Relaxed structures from a DFT study of O at the asymmetric 52.2° grain boundary (3 -4 0)/(2 -11 10) (Σ75) in CsCl-type RuAl

They can include metastable forms and reference structures, such as a clean host or a free molecule. Learned potentials proposed many of the starting structures, and made any amorphous part.

A form of the boundary (Al157O12Ru157), relaxed in r2SCAN:
326
Lattice="8.9491 0 0.0097 -2.983 14.9152 -0.0073 4.4285 -4.3761 32.6951" pbc="T T T"
Ru -1.491 7.458 0
Ru 4.479 7.452 0.016
Al -0.004 5.386 0.312
Al 2.965 5.384 0.298
Al 5.966 5.381 0.304
Ru 1.481 3.285 0.564
Ru 4.456 3.291 0.557
Ru 7.456 3.295 0.574
Al 0.001 1.194 0.888
Al 2.967 1.191 0.878
Al 5.98 1.193 0.851
Ru -1.491 14.023 1.226
Ru 1.499 14.039 1.21
Ru 4.495 14.035 1.204
Al -0.014 11.918 1.477
Al 3.006 11.912 1.457
Al 5.996 11.911 1.48
Ru -1.51 9.811 1.825
Ru 1.478 9.82 1.783
Ru 4.508 9.82 1.822
Al -0.031 7.753 2.152
Al 2.979 7.768 2.153
Al 5.964 7.772 2.197
Ru 1.484 5.696 2.411
Ru 4.453 5.705 2.414
Ru 7.422 5.68 2.427
Al 5.911 3.582 2.544
Al 0.042 3.579 2.588
Al 2.945 3.578 2.595
Ru 4.507 1.489 2.948
Ru 1.498 1.485 2.998
Ru 7.448 1.52 2.975
Al 0.003 14.345 3.348
Al 3.027 14.344 3.302
Al 6.009 14.338 3.344
Ru 1.537 12.215 3.505
Ru 4.495 12.226 3.516
Ru -1.476 12.195 3.588
Al -0.028 10.119 3.833
Al 2.984 10.121 3.783
Al 5.965 10.136 4.006
Ru 1.454 8.038 4.233
Ru 4.432 8.106 4.412
Al -0.026 5.998 4.469
Al 2.928 5.998 4.536
Al 5.922 6.05 4.547
Ru 7.426 8.104 4.453
Ru 4.48 3.921 4.641
Ru 7.407 3.913 4.58
Ru 1.445 3.875 4.754
Al 3.131 1.763 4.913
Al 8.844 1.734 4.979
Al 5.996 1.731 5.056
Al 0.109 12.591 5.386
Ru 7.524 -0.341 5.495
Al 3.019 12.534 5.472
Al 5.994 12.561 5.494
Ru 4.601 -0.303 5.568
Ru 1.542 -0.264 5.701
O 1.395 9.319 6.008
Al 2.82 8.148 6.47
Al -0.066 8.27 6.495
Ru 6.839 10.515 6.531
Ru 8.611 3.723 6.701
Ru 5.974 3.81 6.65
Al 3.063 4.175 6.687
Ru 7.387 6.017 6.721
Ru 1.264 6.073 6.689
Al 5.879 8.258 6.66
Ru 1.62 2.091 6.792
Ru 4.473 6.165 6.757
O 3.052 11.319 6.757
O 0.13 11.565 6.861
Al 1.498 10.508 7.408
Al 4.673 11.194 7.558
Al 6.485 -0.596 7.748
Al -0.67 12.821 7.825
Ru 5.893 13.396 7.802
Ru 3.995 -0.094 7.92
Ru 8.181 1.33 8.08
Ru 5.589 2.006 8.145
O 2.742 9.147 8.056
O 0.05 9.232 8.093
Al 1.538 0.305 8.419
Ru 3.175 2.454 8.604
Al 0.738 3.234 8.912
Ru 7.238 3.969 8.907
Al 4.781 4.61 8.895
Ru 2.34 5.202 8.909
Al -0.146 5.945 8.947
Ru 6.28 6.742 8.914
O 1.765 11.328 9.036
Al 3.834 7.231 9.191
Ru 1.378 7.89 9.196
Al 7.768 8.811 9.342
Ru 5.359 9.414 9.269
Al 2.906 10.073 9.692
Al 6.578 11.579 9.672
Al 1.576 12.976 9.782
Ru 4.175 12.269 9.892
Ru 2.129 -1.353 10.113
Ru 6.129 0.094 10.112
Al 8.589 -0.54 10.17
Al 3.692 0.744 10.453
Ru 1.231 1.488 10.571
Al 7.696 2.128 10.59
Ru 5.242 2.84 10.63
Al 2.756 3.574 10.89
Ru 9.206 4.314 10.986
Al 6.719 5.062 11.063
Ru 4.274 5.653 11.128
Al 1.778 6.34 11.201
Ru 8.261 7.101 11.172
Al 5.767 7.763 11.352
Ru 3.272 8.416 11.414
Al 0.789 9.12 11.576
Ru 7.247 9.887 11.554
Al 4.761 10.507 11.699
Ru 2.286 11.249 11.924
Al -0.28 11.921 12.012
Ru 6.167 12.627 12.018
Al 6.688 -1.535 12.157
Ru 4.208 -0.983 12.205
Al 1.717 -0.221 12.43
Ru 8.171 0.502 12.46
Al 5.698 1.148 12.525
Ru 3.24 1.87 12.7
Al 9.694 2.578 12.822
Ru 7.192 3.274 12.863
Al 4.732 3.964 12.997
Ru 2.251 4.678 13.114
Al 8.686 5.402 13.191
Ru 6.22 6.089 13.292
Al 3.743 6.771 13.378
Ru 1.258 7.445 13.457
Al 7.724 8.168 13.498
Ru 5.232 8.853 13.631
Al 2.738 9.518 13.748
Ru 0.244 10.234 13.83
Al 6.702 10.939 13.904
Ru 4.197 11.624 14.021
Al 1.712 12.333 14.189
Ru 2.206 -1.901 14.274
Al 8.674 -1.203 14.33
Ru 6.192 -0.497 14.465
Al 3.714 0.164 14.549
Ru 10.173 0.879 14.684
Al 7.699 1.592 14.752
Ru 5.215 2.254 14.855
Al 2.732 2.961 14.974
Ru 9.192 3.677 15.067
Al 6.709 4.359 15.151
Ru 4.228 5.064 15.269
Al 1.739 5.767 15.367
Ru 8.194 6.476 15.446
Al 5.709 7.18 15.555
Ru 3.232 7.859 15.647
Al 0.747 8.551 15.728
Ru 7.205 9.257 15.821
Al 4.723 9.946 15.915
Ru 2.241 10.636 16.051
Al -0.244 11.327 16.128
Ru 6.205 12.023 16.212
Al 3.723 12.723 16.337
Ru 4.225 -1.493 16.477
Al 10.674 -0.796 16.561
Ru 8.189 -0.106 16.638
Al 5.707 0.584 16.774
Ru 3.225 1.273 16.869
Al 9.683 1.979 16.961
Ru 7.198 2.671 17.042
Al 4.721 3.35 17.134
Ru 2.236 4.054 17.243
Al 8.691 4.763 17.322
Ru 6.202 5.466 17.42
Al 3.721 6.171 17.538
Ru 1.238 6.853 17.622
Al 7.698 7.569 17.715
Ru 5.215 8.277 17.834
Al 2.731 8.938 17.937
Ru 0.257 9.651 18.006
Al 6.716 10.366 18.14
Ru 4.238 11.027 18.224
Al 1.756 11.733 18.359
Ru 8.224 12.431 18.415
Al 8.718 -1.803 18.5
Ru 6.233 -1.094 18.668
Al 3.728 -0.409 18.785
Ru 10.186 0.296 18.859
Al 7.692 1.012 18.941
Ru 5.198 1.677 19.058
Al 2.706 2.362 19.191
Ru 9.172 3.085 19.232
Al 6.687 3.76 19.311
Ru 4.21 4.442 19.397
Al 1.744 5.129 19.499
Ru 8.179 5.852 19.575
Al 5.698 6.566 19.692
Ru 3.238 7.256 19.826
Al 0.736 7.952 19.868
Ru 7.19 8.66 19.989
Al 4.732 9.382 20.164
Ru 2.259 10.028 20.229
Al 8.713 10.752 20.259
Ru 6.222 11.513 20.484
Al 3.742 12.066 20.532
Ru 4.263 -2.097 20.671
Al 10.71 -1.391 20.677
Ru 8.144 -0.719 20.765
Al 5.669 0.023 20.99
Ru 3.183 0.643 21.135
Al 9.641 1.41 21.114
Ru 7.158 2.115 21.275
Al 4.663 2.768 21.338
Ru 2.169 3.429 21.517
Al 8.652 4.19 21.488
Ru 6.156 4.877 21.561
Al 3.711 5.468 21.626
Ru 1.224 6.216 21.703
Al 7.674 6.956 21.799
Ru 5.188 7.69 22.059
Al 2.734 8.402 22.099
Ru 9.199 9.042 22.118
Al 6.738 9.786 22.236
Al 1.841 11.07 22.519
Ru 4.301 10.436 22.577
Ru 8.301 11.883 22.577
Ru 6.255 -1.739 22.797
Al 8.854 -2.446 22.907
Al 3.852 -1.049 23.018
Al 7.524 0.457 22.997
Al 2.662 1.719 23.347
Ru 5.071 1.116 23.42
Ru 9.052 2.64 23.493
Al 6.596 3.299 23.498
O 8.665 -0.798 23.653
Al 10.576 4.586 23.742
Ru 4.15 3.788 23.775
Ru 8.089 5.328 23.78
Al 5.649 5.92 23.795
Ru 3.192 6.561 23.783
Al 9.692 7.296 23.777
Ru 7.255 8.076 24.085
Al 8.892 10.225 24.27
Ru 4.841 8.524 24.545
O 10.38 1.298 24.596
O 7.688 1.383 24.633
Ru 2.249 9.2 24.609
Ru 6.435 10.625 24.769
Ru 4.537 -2.866 24.887
Al 11.1 -2.291 24.864
Al 3.945 11.126 24.941
Al 5.757 -0.664 25.131
Al 8.932 0.022 25.281
O 10.3 -1.034 25.829
O 7.378 -0.789 25.932
Ru 5.957 4.366 25.932
Ru 8.81 8.439 25.898
Al 4.551 2.273 26.029
Ru 3.043 4.513 25.968
Ru 9.166 4.457 26
Al 7.367 6.356 26.002
Ru 4.456 6.72 26.039
Ru 1.819 6.807 25.988
Ru 3.591 0.015 26.158
Al 10.496 2.26 26.194
Al 7.61 2.382 26.219
O 9.035 1.211 26.682
Ru 8.888 10.794 26.988
Ru 5.829 10.833 27.121
Al 4.436 -2.031 27.195
Al 7.411 -2.004 27.217
Ru 2.906 10.871 27.194
Al 10.321 -2.061 27.304
Al 4.434 8.799 27.633
Al 1.586 8.796 27.71
Al 7.299 8.768 27.776
Ru 8.985 6.655 27.936
Ru 5.95 6.61 28.048
Al 4.508 4.481 28.142
Ru 3.023 6.617 28.109
Ru 3.004 2.426 28.237
Al 7.502 4.532 28.153
Al 10.456 4.532 28.22
Ru 5.998 2.425 28.277
Ru 8.976 2.492 28.456
Al 4.465 0.394 28.683
Al 7.446 0.409 28.906
Al 10.458 0.411 28.856
Ru 11.906 -1.665 29.101
Ru 5.935 -1.695 29.173
Ru 8.893 -1.685 29.184
Al 4.421 -3.808 29.345
Al 10.427 -3.815 29.342
Al 7.403 -3.814 29.387
Ru 2.982 9.01 29.714
Ru 5.923 9.041 29.742
Ru 8.932 9.045 29.691
Al 4.519 6.948 30.145
Al 7.485 6.952 30.094
Al 10.388 6.951 30.101
Ru 5.977 4.825 30.275
Ru 8.946 4.835 30.279
Ru 3.008 4.85 30.262
Al 4.466 2.758 30.492
Al 7.451 2.762 30.536
Al 10.461 2.777 30.537
Ru 5.922 0.71 30.867
Ru 8.952 0.71 30.906
Ru 11.94 0.719 30.864
Al 4.434 -1.381 31.209
Al 7.424 -1.382 31.232
Al 10.444 -1.388 31.212
Ru 5.935 -3.505 31.485
Ru 8.931 -3.509 31.479
Ru 11.921 -3.493 31.463
Al 4.45 9.337 31.839
Al 7.463 9.339 31.811
Al 10.429 9.337 31.801
Ru 2.974 7.235 32.115
Ru 5.974 7.239 32.132
Ru 8.949 7.245 32.125
Al 4.464 5.149 32.385
Al 7.465 5.146 32.391
Al 10.434 5.144 32.377
Ru 5.951 3.078 32.673

A form of the boundary (Al157O12Ru157), relaxed in r2SCAN:
326
Lattice="8.9491 0 0.009 -2.983 14.9152 0.0005 4.2249 -4.4439 32.6318" pbc="T T T"
Ru -1.492 7.458 0
Ru 4.481 7.452 0.017
Al -0.011 5.381 0.318
Al 2.964 5.382 0.306
Al 5.967 5.379 0.315
Ru 1.48 3.286 0.591
Ru 4.457 3.292 0.586
Ru 7.451 3.294 0.595
Al 0.003 1.197 0.902
Al 2.975 1.195 0.9
Al 5.973 1.199 0.87
Ru -1.485 14.02 1.205
Ru 1.505 14.033 1.195
Ru 4.493 14.035 1.186
Al 3.008 11.909 1.435
Al -0.007 11.916 1.459
Al 5.998 11.916 1.461
Ru -1.516 9.819 1.815
Ru 1.478 9.823 1.771
Ru 4.511 9.827 1.811
Al -0.043 7.758 2.139
Al 2.975 7.766 2.139
Al 5.956 7.765 2.19
Ru 1.476 5.694 2.404
Ru 4.446 5.697 2.423
Ru 7.415 5.684 2.426
Al 0.013 3.58 2.617
Al 2.97 3.572 2.633
Al 5.915 3.577 2.597
Ru 1.505 1.481 3.008
Ru 4.513 1.463 2.979
Ru 7.453 1.502 2.985
Al 0.008 14.342 3.318
Al 3.042 14.349 3.301
Al 6.027 14.33 3.309
Ru 1.545 12.228 3.495
Ru 4.5 12.239 3.501
Ru -1.455 12.199 3.577
Al -0.022 10.126 3.819
Al 2.984 10.13 3.766
Al 5.95 10.149 4.005
Ru 1.436 8.042 4.211
Al -0.038 6.004 4.446
Ru 4.403 8.105 4.382
Ru 7.393 8.122 4.419
Al 2.919 5.989 4.525
Al 5.89 6.035 4.55
Ru 1.46 3.86 4.724
Ru 4.462 3.871 4.708
Ru 7.422 3.912 4.656
Al 3.111 1.736 4.954
Al 8.855 1.75 4.973
Al 6.019 1.787 5.077
Al 0.147 12.622 5.392
Ru 7.564 -0.331 5.511
Al 3.024 12.531 5.462
Al 6.008 12.546 5.466
Ru 4.678 -0.275 5.592
Ru 1.606 -0.297 5.707
O 1.336 9.338 5.971
Al 2.78 8.184 6.435
Al -0.119 8.296 6.462
Al 5.89 4.119 6.64
Al 5.81 8.286 6.614
Ru 6.817 10.526 6.57
Ru 8.647 3.819 6.718
Al 2.962 4.216 6.689
Ru 1.222 6.109 6.655
Ru 7.379 6.168 6.684
O 3.01 11.286 6.719
Ru 1.55 2.107 6.824
Ru 4.35 6.224 6.782
O 0.108 11.566 6.84
Al 1.45 10.503 7.39
Al 4.62 11.157 7.516
Ru 6.307 -0.62 7.65
Al -0.805 12.74 7.803
Ru 5.772 13.409 7.75
Ru 3.809 -0.199 7.954
Ru 8.067 1.218 7.983
O 2.648 9.141 8.037
Ru 5.479 1.792 8.111
O -0.03 9.238 8.067
Al 1.413 0.273 8.397
Ru 3.126 2.433 8.58
Ru 7.127 3.832 8.739
Al 0.67 3.186 8.916
Al 4.669 4.564 8.916
Ru 2.247 5.186 8.9
Al -0.254 5.888 8.914
Ru 6.188 6.697 8.874
O 1.715 11.316 9.022
Al 3.739 7.203 9.195
Ru 1.282 7.858 9.16
Ru 5.26 9.396 9.245
Al 7.674 8.778 9.296
Al 2.821 10.032 9.675
Al 6.447 11.566 9.661
Ru 4.015 12.32 9.773
Al 1.467 12.962 9.751
Ru 6.03 0.129 10.054
Ru -0.971 13.53 10.083
Al 8.488 -0.578 10.16
Al 3.574 0.729 10.433
Ru 1.126 1.456 10.549
Al 7.607 2.136 10.578
Ru 5.146 2.795 10.615
Al 2.658 3.549 10.867
Ru 9.087 4.284 10.947
Al 6.625 5.01 10.961
Ru 4.181 5.626 11.119
Ru 8.161 7.072 11.134
Al 1.675 6.316 11.173
Al 5.677 7.737 11.309
Ru 3.18 8.393 11.397
Al 0.69 9.093 11.542
Ru 7.146 9.867 11.517
Al 4.657 10.5 11.66
Ru 2.189 11.225 11.883
Al -0.375 11.904 11.985
Ru 6.058 12.603 11.997
Al 6.589 -1.572 12.114
Ru 4.119 -0.987 12.163
Al 1.612 -0.25 12.407
Ru 8.054 0.473 12.428
Al 5.589 1.145 12.538
Ru 3.125 1.842 12.677
Al 9.583 2.553 12.798
Ru 7.087 3.263 12.837
Al 4.624 3.927 12.971
Ru 2.141 4.652 13.079
Al 8.586 5.379 13.156
Ru 6.124 6.054 13.237
Al 3.64 6.741 13.357
Ru 1.156 7.423 13.426
Al 7.62 8.142 13.461
Ru 5.131 8.828 13.595
Al 2.635 9.498 13.717
Ru 0.141 10.209 13.795
Al 6.601 10.913 13.876
Ru 4.094 11.598 13.992
Al 1.609 12.309 14.147
Ru 2.107 -1.925 14.24
Al 8.571 -1.231 14.306
Ru 6.092 -0.527 14.434
Al 3.61 0.139 14.52
Ru 10.063 0.853 14.656
Al 7.589 1.567 14.723
Ru 5.103 2.234 14.844
Al 2.621 2.938 14.943
Ru 9.083 3.652 15.042
Al 6.602 4.339 15.122
Ru 4.124 5.037 15.239
Al 1.637 5.739 15.334
Ru 8.094 6.451 15.412
Al 5.611 7.146 15.506
Ru 3.132 7.834 15.615
Al 0.646 8.527 15.695
Ru 7.103 9.228 15.789
Al 4.619 9.925 15.882
Ru 2.136 10.612 16.016
Al -0.349 11.303 16.096
Ru 6.103 11.998 16.186
Al 6.603 -2.218 16.314
Ru 4.121 -1.519 16.442
Al 10.573 -0.824 16.533
Ru 8.087 -0.133 16.613
Al 5.604 0.554 16.746
Ru 3.121 1.251 16.839
Al 9.578 1.952 16.933
Ru 7.092 2.644 17.014
Al 4.613 3.333 17.122
Ru 2.129 4.028 17.216
Al 8.586 4.74 17.295
Ru 6.1 5.442 17.39
Al 3.621 6.14 17.506
Ru 1.141 6.827 17.586
Al 7.603 7.54 17.685
Ru 5.12 8.245 17.784
Al 2.635 8.912 17.905
Ru 0.161 9.626 17.972
Al 6.613 10.34 18.108
Ru 4.132 11.006 18.194
Al 1.653 11.71 18.322
Ru 8.117 12.404 18.388
Al 8.614 -1.831 18.481
Ru 6.129 -1.12 18.636
Al 3.623 -0.434 18.752
Ru 10.083 0.269 18.834
Al 7.589 0.981 18.911
Ru 5.093 1.651 19.033
Al 2.604 2.337 19.168
Ru 9.068 3.056 19.203
Al 6.583 3.738 19.271
Ru 4.1 4.425 19.392
Al 1.638 5.1 19.472
Ru 8.083 5.827 19.549
Al 5.6 6.552 19.657
Ru 3.137 7.216 19.792
Al 0.641 7.925 19.831
Ru 7.099 8.637 19.952
Al 4.635 9.334 20.091
Ru 2.169 10.005 20.201
Al 8.611 10.729 20.222
Ru 6.105 11.466 20.466
Al 3.635 12.051 20.515
Ru 4.166 -2.124 20.631
Al 10.599 -1.425 20.644
Ru 8.034 -0.746 20.746
Al 5.567 -0.021 20.968
Ru 3.077 0.612 21.111
Al 9.534 1.385 21.086
Ru 7.043 2.086 21.232
Al 4.547 2.742 21.319
Ru 2.063 3.407 21.494
Al 8.549 4.163 21.455
Ru 6.043 4.853 21.509
Al 3.599 5.469 21.668
Ru 1.137 6.195 21.682
Al 7.565 6.93 21.762
Ru 5.078 7.684 22.014
Al 2.617 8.343 22.05
Ru 9.098 9.022 22.08
Al 6.65 9.75 22.196
Ru 11.194 -3.051 22.546
Al 1.736 11.057 22.468
Ru 4.194 10.35 22.574
Al 8.757 -2.484 22.878
Ru 6.209 -1.841 22.856
Al 3.777 -1.087 22.968
Al 7.403 0.446 22.953
Al 2.55 1.701 23.333
Ru 4.964 1.083 23.384
Al 6.485 3.276 23.433
Ru 8.941 2.621 23.469
O 8.509 -0.837 23.606
Al 1.529 4.591 23.705
Ru 7.977 5.293 23.728
Al 5.555 5.915 23.712
Al 9.553 7.293 23.712
Ru 4.036 3.782 23.755
Ru 3.097 6.647 23.889
Ru 7.098 8.046 24.049
Al 8.811 10.206 24.231
Ru 4.744 8.687 24.517
O 10.254 1.241 24.562
O 7.576 1.338 24.591
Ru 2.157 9.26 24.645
Ru 6.415 10.678 24.674
Al 11.029 -2.261 24.825
Ru 4.452 -2.931 24.878
Ru 3.917 11.099 24.979
Al 5.604 -0.678 25.112
Al 8.774 -0.024 25.239
O 10.116 -1.087 25.788
Ru 5.874 4.255 25.847
Ru 8.673 8.372 25.804
O 7.214 -0.808 25.91
Ru 2.845 4.311 25.944
Al 7.262 6.263 25.94
Ru 1.576 6.66 25.911
Al 4.414 2.193 26.014
Ru 9.001 4.37 25.974
Al 4.334 6.36 25.989
Ru 3.407 -0.047 26.058
Al 10.343 2.183 26.167
Al 7.444 2.295 26.193
O 8.888 1.141 26.658
Ru 8.618 10.776 26.922
Ru 5.546 10.754 27.036
Ru 2.66 10.81 27.117
Al 4.216 -2.067 27.163
Al 7.2 -2.052 27.167
Al 10.077 -2.143 27.237
Al 4.205 8.692 27.552
Al 1.368 8.729 27.656
Al 7.112 8.743 27.674
Ru 5.762 6.608 27.921
Ru 8.764 6.618 27.905
Ru 2.802 6.567 27.973
Al 4.334 4.443 28.078
Al 7.305 4.49 28.103
Ru 2.83 2.357 28.209
Ru 5.821 2.374 28.247
Al 10.262 4.475 28.182
Ru 8.788 2.437 28.417
Al 4.274 0.33 28.624
Al 10.246 0.353 28.809
Al 7.24 0.349 28.863
Ru 5.723 -1.76 29.127
Ru 8.678 -1.749 29.134
Ru 11.679 -1.72 29.051
Al 4.197 -3.852 29.319
Al 7.182 -3.87 29.328
Al 10.216 -3.863 29.31
Ru 2.771 8.977 29.644
Ru 5.711 9.016 29.65
Ru 8.719 8.998 29.621
Al 4.309 6.901 30.032
Al 7.253 6.907 29.996
Al 10.211 6.899 30.011
Ru 2.809 4.795 30.202
Ru 5.777 4.782 30.206
Ru 8.748 4.785 30.225
Al 4.268 2.714 30.438
Al 7.248 2.713 30.49
Al 10.267 2.721 30.489
Ru 5.713 0.651 30.817
Ru 11.74 0.66 30.813
Ru 8.746 0.656 30.857
Al 4.226 -1.437 31.168
Al 7.216 -1.431 31.194
Al 10.23 -1.437 31.17
Ru 5.731 -3.556 31.442
Ru 8.718 -3.554 31.434
Ru 11.709 -3.542 31.423
Al 7.248 9.284 31.729
Al 10.221 9.282 31.727
Al 4.251 9.28 31.759
Ru 2.773 7.185 32.033
Ru 5.767 7.187 32.043
Ru 8.743 7.193 32.038
Al 4.257 5.1 32.313
Al 7.26 5.096 32.323
Al 10.235 5.098 32.311
Ru 5.743 3.027 32.611
